Relaxed point defects in In2Se5 (C2/m)

Each is one defect in a periodic cell, named by the atoms that it adds and removes. Nearby atoms may have rearranged, and its site needn't be the most stable one. Unless it was free, the lattice is the bulk crystal's, which may come from another functional.

One interstitial In atom (In17Se40, charge -2, atomic moments summing to 0.6 μB), loosely relaxed in r2SCAN+rVV10:
57
Lattice="5.1401 -7.8691 -7.621 -5.1401 -7.8691 7.621 -12.6836 0 -0.0547" pbc="T T T"
Se -3.02 -7.544 -6.631
In -8.105 -6.039 -4.842
In -7.953 -9.945 -4.706
Se -5.257 -9.909 -4.746
Se 1.029 -7.79 -4.657
In -1.664 -7.797 -4.523
Se -5.484 -5.779 -4.496
Se -8.907 -4.227 -3.25
In -5.513 -11.966 -3.057
Se -8.336 -7.974 -3.043
In -5.645 -7.922 -3.031
In 0.73 -5.708 -3.027
Se -8.198 -11.85 -2.935
Se -1.862 -9.838 -2.913
In 0.811 -9.758 -2.909
Se -1.977 -5.814 -2.848
In -6.098 -3.95 -2.578
Se -7.455 -2.264 -1.025
Se -10.891 -2.137 -0.88
Se -10.848 -13.884 -0.769
Se -4.473 -11.73 -0.776
Se -4.499 -8.006 -0.778
Se -10.887 -5.994 -0.785
Se -10.824 -9.905 -0.659
Se -4.314 -4.268 -0.727
Se -12.575 -15.498 -0.128
Se -6.042 -9.898 -0.108
Se -12.628 -7.544 -0.054
Se -12.641 -3.655 -0.094
Se -12.597 -11.486 -0.04
Se -6.387 -6.044 0.033
Se -6.62 -13.715 0.193
In -5.269 -1.957 0.459
Se -1.668 -13.937 0.567
Se -8.096 -11.753 0.717
Se -1.685 -9.939 0.682
Se -8.027 -7.952 0.661
Se -1.718 -5.987 0.709
Se -8.18 -4.41 0.747
Se -1.653 -2.051 0.758
In -6.46 -3.491 2.545
Se -4.431 -11.663 2.828
Se -4.289 -7.794 2.93
In -13.246 -5.92 2.913
In -7.092 -11.713 3.043
In -13.408 -9.951 2.981
In -6.997 -7.723 2.96
Se -10.583 -6.18 3.007
Se -10.747 -9.995 3.101
Se -3.739 -3.928 3.149
Se -7.122 -5.565 4.397
Se -13.817 -7.873 4.546
In -4.644 -9.735 4.621
Se -7.323 -9.689 4.716
In -4.519 -5.825 4.688
In -11.137 -8.082 4.878
Se -9.581 -7.628 6.832

One interstitial Se atom (In16Se41, charge +2), loosely relaxed in r2SCAN+rVV10:
57
Lattice="5.1401 -7.8691 -7.621 -5.1401 -7.8691 7.621 -12.6836 0 -0.0547" pbc="T T T"
Se -3.024 -8.062 -6.849
Se -5.502 -9.913 -4.66
In -8.199 -9.865 -4.637
In -1.819 -7.819 -4.601
Se 0.872 -7.84 -4.647
In -8.114 -5.961 -4.614
Se -5.425 -6.026 -4.572
In -5.888 -11.896 -3.012
Se -8.578 -11.851 -2.946
Se -2.164 -9.799 -2.891
In 0.521 -9.755 -2.878
In -5.821 -7.987 -2.894
Se -8.509 -7.923 -2.927
Se -2.099 -5.857 -2.924
In 0.579 -5.847 -2.949
Se -8.4 -3.972 -2.937
In -5.709 -4.036 -2.886
Se -10.876 -13.834 -0.804
Se -10.927 -6.057 -0.777
Se -4.238 -3.572 -0.806
Se -10.89 -1.914 -0.812
Se -10.888 -9.841 -0.713
Se -4.868 -11.931 -0.647
Se -4.748 -8.366 -0.629
Se -12.399 -7.952 -0.184
Se -12.542 -15.477 -0.07
Se -6.335 -10.042 -0.054
Se -12.616 -3.463 -0.093
Se -6.282 -1.618 0.034
Se -6.673 -13.692 0.125
Se -0.067 -11.756 0.101
Se -7.039 -5.941 0.052
Se -3.937 -5.647 0.276
Se -1.582 -5.839 0.544
Se -1.637 -13.778 0.729
Se -1.707 -10.025 0.733
Se -1.666 -1.912 0.715
Se -8.274 -7.829 0.817
Se -8.233 -4.013 0.759
Se -8.335 -12.123 0.883
Se -4.236 -11.795 2.918
In -13.221 -9.91 2.923
Se -4.234 -7.762 2.917
In -13.448 -5.935 2.944
Se -10.74 -5.943 2.868
In -6.94 -11.745 2.987
Se -10.526 -9.921 3
In -6.917 -7.818 2.979
In -6.962 -3.839 2.977
Se -4.277 -3.812 3.025
In -4.478 -9.769 4.571
Se -13.636 -7.947 4.622
In -10.939 -7.879 4.608
Se -7.158 -9.763 4.684
Se -7.286 -5.845 4.673
In -4.591 -5.807 4.673
Se -9.808 -7.852 6.896

One interstitial Se atom (In16Se41, charge +4), loosely relaxed in r2SCAN+rVV10:
57
Lattice="5.1401 -7.8691 -7.621 -5.1401 -7.8691 7.621 -12.6836 0 -0.0547" pbc="T T T"
Se -2.912 -7.93 -6.964
In -8.177 -9.76 -4.575
Se -5.484 -9.753 -4.562
In -1.803 -7.852 -4.637
Se 0.898 -7.824 -4.604
Se -5.523 -5.942 -4.553
In -8.196 -5.931 -4.526
Se -8.532 -11.896 -3.104
In -5.843 -11.856 -3.069
In 0.568 -9.841 -2.979
Se -2.198 -5.848 -3.049
Se -2.12 -9.831 -2.941
In 0.487 -5.869 -2.876
Se -8.538 -7.872 -2.782
In -5.866 -7.858 -2.765
Se -8.52 -3.973 -2.805
In -5.845 -4.042 -2.776
Se -4.056 -7.914 -0.911
Se -10.942 -13.783 -0.779
Se -4.661 -11.875 -0.755
Se -10.939 -10.077 -0.766
Se -4.177 -3.866 -0.817
Se -10.929 -1.75 -0.749
Se -11.408 -5.909 -0.516
Se -12.672 -15.535 -0.008
Se -6.334 -13.744 -0.015
Se -12.676 -12.024 -0.004
Se -6.251 -10.082 -0.047
Se -12.666 -8.507 -0.019
Se -12.663 -3.308 -0.019
Se -6.344 -1.682 0
Se -7.149 -5.846 0.136
Se -1.278 -5.91 0.305
Se -4.043 -5.931 0.421
Se -8.011 -11.651 0.628
Se -1.707 -13.785 0.808
Se -1.721 -10.111 0.801
Se -8.289 -7.834 0.757
Se -8.386 -3.919 0.783
Se -1.73 -1.716 0.797
In -13.236 -5.942 2.74
Se -4.281 -7.842 2.913
Se -10.548 -5.939 2.885
Se -4.325 -3.922 2.893
Se -4.216 -11.797 3.011
In -6.911 -11.742 2.96
In -13.277 -9.958 3.037
In -6.979 -7.847 2.969
In -7.019 -3.913 2.961
Se -10.588 -9.979 3.076
Se -13.657 -7.841 4.532
In -4.542 -9.788 4.649
In -10.967 -7.882 4.575
In -4.587 -5.872 4.627
Se -7.226 -9.792 4.68
Se -7.285 -5.882 4.682
Se -9.84 -7.798 6.91

One interstitial Se atom (In16Se41, charge -2), loosely relaxed in r2SCAN+rVV10:
57
Lattice="5.1401 -7.8691 -7.621 -5.1401 -7.8691 7.621 -12.6836 0 -0.0547" pbc="T T T"
Se -3.066 -7.558 -6.742
In -8.051 -5.913 -4.756
In -8.048 -9.836 -4.731
Se -5.372 -9.839 -4.666
In -1.717 -7.874 -4.683
Se 0.983 -7.858 -4.666
Se -5.424 -5.803 -4.515
Se -8.674 -3.987 -3.168
Se -8.441 -11.805 -3.056
In -5.743 -11.831 -2.956
In 0.653 -9.832 -2.955
Se -8.433 -7.875 -3.038
In 0.657 -5.857 -3.009
Se -2.023 -9.831 -2.943
In -5.736 -7.857 -2.937
Se -2.007 -5.919 -2.934
In -5.895 -3.864 -2.699
Se -6.768 -1.993 -1.02
Se -10.817 -13.797 -0.802
Se -10.814 -9.826 -0.795
Se -10.872 -5.882 -0.798
Se -10.859 -1.998 -0.829
Se -4.725 -11.7 -0.668
Se -4.708 -7.996 -0.651
Se -4.433 -4.555 -0.638
Se -12.51 -15.664 -0.105
Se -12.521 -11.738 -0.081
Se -12.566 -7.833 -0.084
Se -12.539 -3.915 -0.106
Se -4.578 -1.965 -0.122
Se -6.472 -9.842 0.019
Se -6.544 -13.685 0.119
Se -6.504 -6.008 0.129
Se -1.542 -13.757 0.616
Se -1.575 -9.856 0.62
Se -1.601 -5.933 0.618
Se -1.565 -1.952 0.651
Se -8.288 -11.688 0.796
Se -8.25 -7.981 0.82
Se -8.208 -4.283 0.9
In -6.977 -11.823 2.937
Se -4.286 -11.787 2.853
In -13.194 -9.845 2.883
Se -4.302 -7.879 2.889
In -13.208 -5.909 2.851
Se -10.556 -9.837 3.049
In -6.994 -7.853 2.999
In -6.864 -3.935 2.954
Se -4.167 -3.944 2.96
Se -10.579 -6.019 3.091
Se -13.811 -7.839 4.457
In -4.53 -9.847 4.606
In -4.487 -5.926 4.641
Se -7.197 -9.858 4.705
Se -7.154 -5.881 4.73
In -11.059 -7.957 4.923
Se -9.6 -7.254 6.985

One interstitial Se atom (In16Se41, charge -4), relaxed in r2SCAN+rVV10:
57
Lattice="5.1401 -7.8691 -7.621 -5.1401 -7.8691 7.621 -12.6836 0 -0.0547" pbc="T T T"
Se -3.023 -7.698 -6.832
In -8.124 -9.837 -4.75
Se 0.672 -7.801 -4.7
In -8.279 -5.871 -4.67
Se -5.622 -5.954 -4.555
In -1.998 -8.016 -4.538
Se -5.507 -9.527 -4.423
Se -8.887 -7.959 -3.201
In -5.882 -3.828 -3.066
In -5.569 -11.711 -3.022
Se -1.97 -10.059 -2.973
Se -8.251 -11.727 -2.898
In 0.653 -9.702 -2.894
Se -2.282 -5.894 -2.905
In 0.392 -5.942 -2.895
Se -8.577 -3.901 -2.939
In -6.132 -7.608 -2.466
Se -10.922 -13.916 -1.055
Se -4.135 -8.232 -0.934
Se -4.433 -11.927 -0.769
Se -11.022 -6.07 -0.761
Se -4.783 -3.758 -0.809
Se -10.972 -9.854 -0.656
Se -10.92 -2.212 -0.748
Se -7.495 -6.228 -0.63
Se -5.65 -9.903 -0.167
Se -12.585 -15.393 -0.143
Se -12.603 -11.567 -0.065
Se -12.708 -3.713 -0.012
Se -6.386 -2.078 -0.001
Se -6.574 -13.857 0.122
Se -12.755 -7.604 0.056
Se -8.405 -8.067 0.506
Se -1.672 -13.882 0.645
Se -8.151 -11.861 0.712
Se -1.713 -2.059 0.664
Se -1.671 -10.113 0.781
Se -1.763 -5.996 0.933
Se -8.26 -3.374 0.986
Se -5.272 -6.19 1.625
In -7.049 -7.701 2.695
In -6.569 -4.129 2.741
In -7.021 -11.823 2.925
Se -10.688 -9.753 2.873
Se -10.441 -5.813 2.869
Se -4.339 -11.954 2.971
In -13.119 -5.836 3.044
In -13.635 -9.623 3.149
Se -3.434 -8.346 3.08
Se -3.799 -3.663 3.114
In -4.402 -6.044 4.209
Se -7.169 -9.694 4.484
In -10.631 -7.825 4.64
In -4.535 -9.939 4.679
Se -7.131 -5.912 4.71
Se -13.252 -7.689 4.889
Se -9.67 -7.737 6.937

One interstitial Se atom (In16Se41, charge +3, atomic moments summing to 0.7 μB), loosely relaxed in r2SCAN+rVV10:
57
Lattice="5.1401 -7.8691 -7.621 -5.1401 -7.8691 7.621 -12.6836 0 -0.0547" pbc="T T T"
Se -2.975 -8.005 -6.892
Se -5.507 -9.898 -4.68
In -8.208 -9.842 -4.632
In -1.8 -7.824 -4.613
Se 0.885 -7.839 -4.643
Se -5.451 -5.976 -4.594
In -8.148 -5.942 -4.602
In -5.878 -11.88 -3.028
Se -8.57 -11.845 -2.966
Se -2.137 -9.806 -2.903
In 0.539 -9.759 -2.894
In -5.832 -7.955 -2.942
Se -8.505 -7.907 -2.906
Se -2.123 -5.884 -2.922
In 0.567 -5.862 -2.916
Se -8.443 -3.968 -2.907
In -5.773 -4.031 -2.865
Se -10.875 -13.841 -0.799
Se -4.186 -3.69 -0.818
Se -10.906 -1.912 -0.796
Se -4.806 -11.881 -0.676
Se -10.885 -9.86 -0.718
Se -4.612 -8.352 -0.742
Se -10.965 -6.075 -0.732
Se -12.548 -15.467 -0.065
Se -6.288 -9.978 -0.052
Se -12.375 -8.013 -0.148
Se -12.655 -3.418 -0.081
Se -7.086 -5.904 0.028
Se -6.293 -1.583 0
Se -6.576 -13.636 0.083
Se -0.094 -11.787 0.101
Se -4.004 -5.689 0.41
Se -1.634 -5.831 0.555
Se -1.646 -13.776 0.727
Se -1.698 -1.884 0.726
Se -8.242 -12.041 0.828
Se -1.719 -10.061 0.754
Se -8.24 -7.847 0.787
Se -8.289 -4.026 0.787
Se -4.244 -11.821 2.94
In -13.229 -9.917 2.938
Se -4.245 -7.788 2.92
In -13.43 -5.947 2.944
Se -10.73 -5.938 2.858
In -6.941 -11.763 3.009
Se -10.53 -9.934 3.024
In -6.928 -7.828 2.986
In -6.98 -3.866 2.99
Se -4.293 -3.842 3.014
In -4.49 -9.796 4.584
Se -13.636 -7.943 4.624
In -10.938 -7.871 4.598
Se -7.172 -9.774 4.69
Se -7.292 -5.865 4.688
In -4.595 -5.834 4.679
Se -9.78 -7.872 6.877

One interstitial Se atom (In16Se41, charge +1, atomic moments summing to 0.7 μB), relaxed in r2SCAN+rVV10:
57
Lattice="5.1401 -7.8691 -7.621 -5.1401 -7.8691 7.621 -12.6836 0 -0.0547" pbc="T T T"
Se -3.023 -8.022 -6.813
Se -5.475 -9.917 -4.67
In -8.171 -9.932 -4.65
In -1.845 -7.786 -4.566
Se 0.838 -7.831 -4.649
In -8.188 -5.985 -4.645
Se -5.478 -6.016 -4.572
In -5.774 -11.873 -2.953
In 0.614 -5.813 -2.958
Se -8.498 -3.987 -2.961
In -5.848 -3.962 -2.999
Se -8.462 -11.897 -2.919
Se -2.161 -9.812 -2.899
In 0.535 -9.719 -2.861
Se -8.532 -7.978 -2.945
In -5.857 -8 -2.917
Se -2.069 -5.852 -2.836
Se -4.266 -3.326 -1.07
Se -10.847 -10.089 -0.776
Se -10.812 -6.007 -0.819
Se -10.891 -2.053 -0.801
Se -10.931 -13.929 -0.75
Se -4.786 -11.911 -0.61
Se -4.866 -8.289 -0.597
Se -12.464 -7.617 -0.072
Se -12.594 -3.611 -0.079
Se -12.678 -15.452 -0.026
Se -12.644 -11.548 -0.024
Se -6.716 -6.071 0.007
Se -4.397 -5.35 0.015
Se -6.352 -1.543 0.031
Se -6.492 -13.56 0.082
Se -6.632 -9.873 0.123
Se -1.69 -9.957 0.697
Se -1.545 -6.137 0.714
Se -7.993 -4.116 0.682
Se -1.702 -2.152 0.744
Se -1.752 -13.927 0.758
Se -8.285 -12.091 0.905
Se -8.387 -8.231 0.856
Se -4.263 -11.752 2.916
In -13.32 -9.855 2.933
Se -10.633 -9.899 2.898
In -6.943 -7.795 2.93
Se -4.245 -7.76 2.903
Se -10.556 -5.937 2.919
In -6.955 -11.742 3.047
In -13.248 -5.945 2.977
In -6.904 -3.855 2.976
Se -4.229 -3.826 3.043
In -4.481 -9.736 4.609
In -10.884 -7.91 4.599
Se -7.152 -9.723 4.69
Se -13.577 -7.927 4.682
Se -7.251 -5.854 4.668
In -4.56 -5.821 4.693
Se -9.802 -7.812 6.901

One interstitial Se atom (In16Se41, charge -1, atomic moments summing to 0.6 μB), loosely relaxed in r2SCAN+rVV10:
57
Lattice="5.1401 -7.8691 -7.621 -5.1401 -7.8691 7.621 -12.6836 0 -0.0547" pbc="T T T"
Se -3.025 -7.538 -6.8
In -8.095 -5.947 -4.77
In -8.039 -9.861 -4.679
Se -5.356 -9.863 -4.689
In -1.698 -7.871 -4.703
Se 0.996 -7.848 -4.743
Se -5.437 -5.845 -4.593
Se -8.694 -4.049 -3.138
In -5.688 -11.871 -2.972
Se -8.395 -11.8 -2.954
Se -1.994 -9.842 -2.995
In 0.684 -9.795 -3.016
Se -8.415 -7.892 -3.011
In -5.715 -7.907 -2.985
In 0.68 -5.85 -3.036
Se -1.994 -5.96 -2.925
In -5.918 -4.008 -2.72
Se -6.795 -2.233 -0.885
Se -10.796 -2.086 -0.858
Se -10.844 -13.799 -0.811
Se -10.835 -9.928 -0.824
Se -10.862 -5.977 -0.829
Se -4.215 -4.561 -0.755
Se -4.702 -11.558 -0.668
Se -4.688 -7.835 -0.686
Se -12.552 -15.423 -0.101
Se -12.576 -11.467 -0.084
Se -12.587 -7.575 -0.052
Se -12.489 -3.669 -0.089
Se -4.583 -2.275 -0.098
Se -6.47 -9.99 0.041
Se -6.521 -13.772 0.073
Se -6.462 -6.174 0.076
Se -1.657 -13.917 0.639
Se -1.633 -9.877 0.691
Se -1.64 -6.021 0.721
Se -1.547 -2.053 0.699
Se -8.228 -7.777 0.811
Se -8.251 -4.086 0.821
Se -8.259 -11.522 0.861
Se -4.324 -11.752 2.868
In -13.256 -9.867 2.944
Se -4.293 -7.851 2.908
In -13.24 -5.886 2.949
In -6.829 -3.938 2.874
Se -4.143 -3.945 2.934
In -7.005 -11.816 3.033
In -6.998 -7.885 3.018
Se -10.583 -6.005 3.005
Se -10.592 -9.899 3.097
In -4.535 -9.802 4.63
Se -13.73 -7.874 4.599
In -4.521 -5.881 4.646
Se -7.196 -5.838 4.671
Se -7.216 -9.826 4.771
In -11.037 -7.964 4.826
Se -9.767 -7.223 6.906

One interstitial Se atom (In16Se41, charge -3, atomic moments summing to 0.6 μB), relaxed in r2SCAN+rVV10:
57
Lattice="5.1401 -7.8691 -7.621 -5.1401 -7.8691 7.621 -12.6836 0 -0.0547" pbc="T T T"
Se -2.983 -7.682 -6.859
In -8.094 -9.847 -4.735
Se 0.731 -7.84 -4.684
In -1.96 -8.002 -4.565
In -8.291 -5.9 -4.619
Se -5.479 -9.575 -4.452
Se -5.626 -5.993 -4.545
Se -1.977 -10.098 -3.056
Se -8.825 -7.991 -3.114
In -5.843 -3.875 -3.062
In -5.548 -11.754 -3.042
Se -8.539 -3.878 -2.954
Se -8.227 -11.763 -2.903
In 0.644 -9.77 -2.909
Se -2.243 -5.908 -2.919
In 0.432 -5.925 -2.919
In -6.112 -7.673 -2.487
Se -4.178 -8.296 -0.918
Se -4.662 -3.568 -0.888
Se -4.393 -11.978 -0.791
Se -11.017 -6.06 -0.757
Se -10.935 -13.868 -0.662
Se -10.965 -2.139 -0.676
Se -11.028 -9.886 -0.641
Se -7.561 -6.293 -0.565
Se -5.725 -10.012 -0.184
Se -12.675 -15.428 0.001
Se -12.714 -11.508 0.024
Se -6.409 -2.032 -0.029
Se -6.481 -13.88 0.073
Se -0.09 -7.568 0.094
Se -0.051 -3.698 0.057
Se -8.248 -8.251 0.552
Se -1.763 -13.886 0.738
Se -8.119 -11.825 0.723
Se -1.774 -2.097 0.722
Se -1.804 -9.996 0.816
Se -1.8 -5.989 0.882
Se -8.269 -3.329 0.894
Se -5.401 -5.948 1.127
In -6.589 -7.786 2.579
In -6.61 -4.164 2.669
Se -10.639 -9.79 2.832
Se -10.453 -5.854 2.829
In -7.002 -11.81 2.937
Se -4.294 -11.859 3.02
In -13.346 -9.706 3.005
In -13.141 -5.822 2.981
Se -3.817 -8.015 3.184
Se -3.814 -3.85 3.173
Se -7.214 -9.685 4.463
In -10.698 -7.846 4.6
Se -7.059 -5.988 4.59
Se -13.39 -7.768 4.741
In -4.409 -5.909 4.671
In -4.583 -9.873 4.759
Se -9.69 -7.64 6.871

In in place of one Se atom (In17Se39, charge +1), relaxed in r2SCAN+rVV10:
56
Lattice="5.1401 -7.8691 -7.621 -5.1401 -7.8691 7.621 -12.6836 0 -0.0547" pbc="T T T"
Se -2.907 -7.876 -6.968
Se -5.473 -9.803 -4.684
In -1.797 -7.872 -4.695
Se 0.895 -7.868 -4.667
Se -5.462 -5.911 -4.674
In -8.159 -9.84 -4.615
In -8.15 -5.888 -4.612
Se -8.462 -11.831 -2.974
In -5.758 -11.806 -2.979
Se -2.124 -9.847 -2.981
In 0.556 -9.829 -2.964
Se -2.129 -5.899 -2.982
In 0.55 -5.909 -2.961
Se -8.458 -3.9 -2.971
In -5.753 -3.914 -2.965
Se -8.481 -7.866 -2.916
In -5.779 -7.859 -2.934
Se -10.967 -13.813 -0.817
Se -10.982 -9.851 -0.753
Se -10.981 -5.886 -0.755
Se -10.988 -1.926 -0.814
Se -4.618 -11.81 -0.721
Se -4.622 -7.873 -0.693
Se -4.617 -3.946 -0.708
Se -12.676 -11.751 -0.058
Se -12.682 -7.859 -0.055
In 0 -15.729 -0.002
Se -6.329 -13.764 -0.039
Se -6.347 -9.835 -0.028
Se -6.334 -5.891 -0.03
Se -0.006 -3.979 0.003
Se -6.337 -1.96 -0.022
Se -8.06 -11.813 0.648
Se -8.063 -7.876 0.638
Se -1.696 -9.854 0.698
Se -1.703 -5.89 0.7
Se -8.056 -3.927 0.661
Se -1.706 -13.811 0.763
Se -1.703 -1.925 0.755
In -6.926 -11.823 2.906
Se -4.222 -11.838 2.916
In -13.231 -9.828 2.905
Se -10.551 -9.84 2.922
In -6.902 -7.874 2.877
Se -4.2 -7.874 2.858
In -13.23 -5.905 2.906
Se -10.551 -5.89 2.921
In -6.916 -3.93 2.918
Se -4.212 -3.907 2.92
Se -7.22 -9.827 4.615
In -4.532 -9.849 4.556
Se -13.569 -7.865 4.609
In -10.877 -7.864 4.635
Se -7.206 -5.93 4.626
In -4.519 -5.9 4.558
Se -9.759 -7.871 6.904

In in place of one Se atom (In17Se39, charge +3), loosely relaxed in r2SCAN+rVV10:
56
Lattice="5.1401 -7.8691 -7.621 -5.1401 -7.8691 7.621 -12.6836 0 -0.0547" pbc="T T T"
Se -7.43 -7.861 -7.599
In -1.755 -7.952 -5.245
Se 0.973 -7.924 -4.804
Se -5.403 -9.807 -4.678
Se -5.402 -5.862 -4.694
In -8.089 -9.765 -4.633
In -8.087 -5.908 -4.638
Se -2.153 -6.094 -3.27
Se -2.166 -9.709 -3.176
In 0.499 -6.009 -3.098
Se -8.426 -11.76 -2.956
In -5.746 -11.779 -2.996
In 0.498 -9.791 -3.032
In -5.662 -7.844 -2.968
In -5.743 -3.908 -2.989
Se -8.37 -7.837 -2.901
Se -8.434 -3.925 -2.945
Se -11.052 -9.693 -0.789
Se -11.058 -6.008 -0.836
Se -10.765 -13.725 -0.652
Se -4.675 -12.019 -0.672
Se -4.46 -7.617 -0.739
Se -10.788 -1.921 -0.659
Se -4.743 -3.615 -0.644
Se -12.514 -7.847 -0.17
Se -6.169 -13.886 -0.104
Se -6.198 -6.148 -0.001
Se -0.267 -11.707 0.124
Se -6.458 -9.913 0.084
Se -0.205 -4.006 0.1
Se -6.654 -2.311 0.122
Se -1.642 -13.819 0.736
Se -8.093 -11.524 0.743
Se -1.859 -10.03 0.742
Se -7.908 -7.872 0.726
Se -1.829 -5.657 0.722
Se -1.604 -1.871 0.719
Se -8.194 -3.983 0.873
Se -10.592 -9.861 2.831
In -13.278 -9.902 2.898
In -13.26 -5.776 2.882
Se -10.561 -5.841 2.856
In -6.902 -11.785 2.989
Se -4.213 -11.806 2.977
Se -4.107 -7.891 3.016
Se -4.247 -3.978 3.017
In -6.789 -7.911 3.051
In -6.931 -4.047 3.101
In -10.795 -7.873 4.492
Se -13.496 -7.83 4.564
In -4.437 -9.865 4.741
Se -7.152 -9.861 4.76
Se -7.142 -6.001 4.809
In -4.422 -5.946 4.756
Se -9.889 -7.842 6.886
In -14.056 -7.818 7.372

In in place of one Se atom (In17Se39, charge -1), loosely relaxed in r2SCAN+rVV10:
56
Lattice="5.1401 -7.8691 -7.621 -5.1401 -7.8691 7.621 -12.6836 0 -0.0547" pbc="T T T"
Se -2.851 -7.85 -6.942
In -8.081 -9.813 -4.743
Se -5.378 -9.786 -4.736
In -1.703 -7.896 -4.682
Se 0.966 -7.933 -4.674
In -8.063 -5.877 -4.724
Se -5.359 -5.872 -4.69
In -5.735 -11.778 -3.046
Se -8.417 -11.726 -2.976
In 0.633 -9.919 -2.955
Se -2.07 -9.848 -2.971
Se -8.388 -7.85 -3.003
In -5.715 -7.83 -2.996
Se -2.049 -5.927 -2.969
Se -8.395 -3.943 -2.961
In -5.714 -3.887 -2.997
In 0.645 -5.972 -2.949
Se -4.629 -11.771 -0.765
Se -10.87 -9.821 -0.775
Se -10.837 -5.823 -0.789
Se -10.896 -2.026 -0.814
Se -10.694 -13.6 -0.747
Se -4.595 -7.969 -0.731
Se -4.61 -3.93 -0.715
Se -12.189 -11.803 -0.158
Se -12.278 -3.938 -0.2
Se -6.254 -9.698 -0.085
Se -6.215 -1.837 -0.078
Se -6.402 -13.619 -0.009
Se -6.419 -5.762 -0.002
Se -0.465 -7.866 0.171
Se -8.054 -7.865 0.613
Se -8.075 -11.929 0.68
Se -1.859 -5.952 0.735
Se -8.04 -4.004 0.655
Se -1.805 -13.618 0.833
Se -1.843 -9.76 0.762
Se -1.865 -2.113 0.831
In -6.856 -11.835 2.912
In -13.309 -9.877 2.922
Se -10.607 -9.788 2.904
In -6.987 -7.863 2.908
Se -4.318 -7.846 2.913
Se -10.693 -5.893 2.862
In -13.39 -5.829 2.93
In -6.892 -3.931 2.919
Se -4.185 -11.847 2.96
Se -4.271 -4.173 3.163
Se -7.526 -5.879 4.539
Se -7.242 -9.864 4.62
In -4.55 -9.818 4.616
Se -13.661 -7.861 4.61
In -10.975 -7.812 4.617
In -4.792 -6.206 4.974
Se -9.729 -7.969 6.826
In -5.994 -7.907 7.074

In in place of one Se atom (In17Se39, charge -3), loosely relaxed in r2SCAN+rVV10:
56
Lattice="5.1401 -7.8691 -7.621 -5.1401 -7.8691 7.621 -12.6836 0 -0.0547" pbc="T T T"
Se -2.866 -7.927 -6.92
In -7.83 -9.388 -5.295
Se -5.064 -9.806 -4.655
In -1.699 -7.952 -4.66
Se 0.98 -7.95 -4.656
In -8.126 -5.881 -4.645
Se -5.432 -5.898 -4.65
Se -8.376 -11.444 -3.378
In -5.778 -11.746 -3.111
Se -8.389 -7.901 -3.02
In -5.736 -7.906 -2.979
Se -2.08 -5.942 -3.017
In 0.618 -5.923 -2.958
In 0.74 -9.969 -2.932
Se -1.959 -9.847 -2.879
Se -8.438 -3.877 -2.947
In -5.77 -3.927 -2.946
Se -10.966 -2.261 -0.85
Se -4.726 -11.807 -0.787
Se -10.93 -5.992 -0.788
Se -10.641 -13.38 -0.669
Se -10.873 -9.761 -0.711
Se -4.622 -7.903 -0.704
Se -4.554 -3.959 -0.716
Se -12.668 -7.875 -0.056
Se -6.394 -13.745 -0.047
Se -12.488 -11.784 0
Se -6.389 -9.819 -0.029
Se -6.301 -5.886 -0.026
Se -0.218 -3.956 -0.048
Se -6.26 -1.955 -0.018
Se -2.07 -2.395 0.599
Se -8.119 -11.822 0.663
Se -1.743 -9.772 0.742
Se -8.079 -7.86 0.657
Se -1.802 -6.015 0.659
Se -7.946 -3.919 0.72
Se -1.729 -13.487 0.812
Se -10.695 -5.887 2.825
Se -4.249 -11.852 2.904
In -6.916 -11.807 2.898
In -13.301 -9.803 2.918
In -6.946 -7.83 2.917
In -13.395 -5.763 2.867
Se -10.603 -9.798 2.97
Se -4.288 -7.844 2.974
In -6.893 -3.972 3.041
Se -4.29 -4.278 3.288
In -4.567 -9.856 4.611
Se -7.26 -9.834 4.594
Se -13.648 -7.774 4.607
In -10.969 -7.777 4.608
Se -7.586 -5.918 4.596
In -4.835 -6.313 5.191
Se -9.779 -7.819 6.853
In -5.183 -7.871 7.584

In in place of one Se atom (In17Se39, charge +2, atomic moments summing to 0.6 μB), loosely relaxed in r2SCAN+rVV10:
56
Lattice="5.1401 -7.8691 -7.621 -5.1401 -7.8691 7.621 -12.6836 0 -0.0547" pbc="T T T"
Se -7.466 -7.874 -7.622
In -1.523 -7.828 -5.132
Se -5.417 -9.807 -4.718
Se 1.134 -7.872 -4.701
In -8.033 -5.925 -4.656
Se -5.351 -5.884 -4.659
In -8.092 -9.773 -4.636
Se -2.112 -9.655 -3.237
Se -2.074 -6.036 -3.157
Se -8.413 -11.772 -2.95
In -5.705 -11.791 -3.002
In 0.552 -9.785 -3
In -5.639 -7.89 -2.95
In 0.581 -5.912 -3.035
Se -8.414 -3.94 -2.967
Se -8.349 -7.835 -2.908
In -5.709 -3.939 -2.928
Se -4.554 -11.706 -0.768
Se -10.998 -9.679 -0.763
Se -11.019 -5.968 -0.771
Se -10.783 -13.838 -0.674
Se -4.526 -7.706 -0.685
Se -10.891 -1.994 -0.711
Se -4.711 -3.592 -0.63
Se -12.504 -7.822 -0.159
Se -6.247 -10.142 -0.025
Se -6.314 -6.215 0.037
Se -0.204 -11.682 0.09
Se -0.254 -4.005 0.106
Se -6.727 -2.211 0.093
Se -6.602 -14.203 0.18
Se -1.62 -13.784 0.73
Se -8.053 -11.63 0.747
Se -1.793 -9.999 0.706
Se -1.853 -5.723 0.702
Se -1.676 -1.915 0.746
Se -8.024 -7.784 0.758
Se -8.212 -3.953 0.829
Se -10.575 -5.861 2.85
In -13.255 -5.737 2.843
Se -4.213 -11.78 2.942
In -13.211 -9.946 2.861
Se -10.538 -9.854 2.901
In -6.911 -11.762 3.009
In -6.887 -7.886 3.017
Se -4.186 -7.849 2.989
In -6.925 -4.01 3.031
Se -4.236 -3.954 3.023
Se -13.54 -7.85 4.448
In -10.829 -7.85 4.532
In -4.485 -9.832 4.677
Se -7.186 -9.824 4.761
Se -7.194 -5.934 4.777
In -4.481 -5.925 4.755
Se -10.014 -7.835 6.953
In -14.04 -7.984 7.154
